Relaxed point defects in ZrFe2 (P63/mmc)

Each is one defect in a periodic cell, named by the atoms that it adds and removes. Nearby atoms may have rearranged, and its site needn't be the most stable one. Unless it was free, the lattice is the bulk crystal's, which may come from another functional.

One Fe vacancy (Fe31Zr16, net moment 56.2 μB), relaxed in r2SCAN:
47
Lattice="-2.5181 4.3615 -8.1938 -2.5181 4.3615 8.1938 10.0724 0 0" pbc="T T T"
Fe -1.268 5.083 -6.203
Fe 6.305 5.086 -6.202
Fe 1.25 5.086 -6.146
Fe 3.787 5.09 -6.146
Zr 0.001 2.904 -4.605
Zr 5.035 2.907 -4.607
Fe 7.553 4.361 -4.152
Fe 2.52 4.358 -4.097
Zr -0.001 5.814 -3.606
Zr 5.039 5.813 -3.589
Fe -1.259 3.629 -2.059
Fe 6.298 3.636 -2.058
Fe -2.523 5.818 -2.059
Fe -0.002 1.444 -1.992
Fe 5.038 1.456 -2.048
Fe 1.253 3.627 -2.048
Fe 3.78 3.635 -2.048
Fe 2.524 5.822 -2.048
Zr 2.546 1.47 -0.489
Zr 7.523 1.475 -0.492
Zr 0 5.816 -0.516
Zr 5.039 5.778 -0.492
Fe 5.036 0 0
Fe -2.518 4.361 0
Fe 2.518 4.361 0
Zr -0.003 2.945 0.492
Zr 5.036 2.907 0.516
Zr -2.487 7.248 0.492
Zr 2.49 7.253 0.489
Fe 2.512 2.9 2.048
Fe 1.256 5.088 2.048
Fe 3.783 5.096 2.048
Fe -0.001 7.267 2.048
Fe 5.039 7.278 1.992
Fe 7.56 2.905 2.059
Fe -1.262 5.087 2.058
Fe 6.295 5.094 2.059
Zr -0.003 2.91 3.589
Zr 5.038 2.908 3.606
Fe 2.516 4.365 4.097
Fe -2.517 4.362 4.152
Zr 0.001 5.816 4.607
Zr 5.036 5.819 4.605
Fe 1.249 3.633 6.146
Fe 3.787 3.636 6.146
Fe -1.268 3.637 6.202
Fe 6.304 3.64 6.203
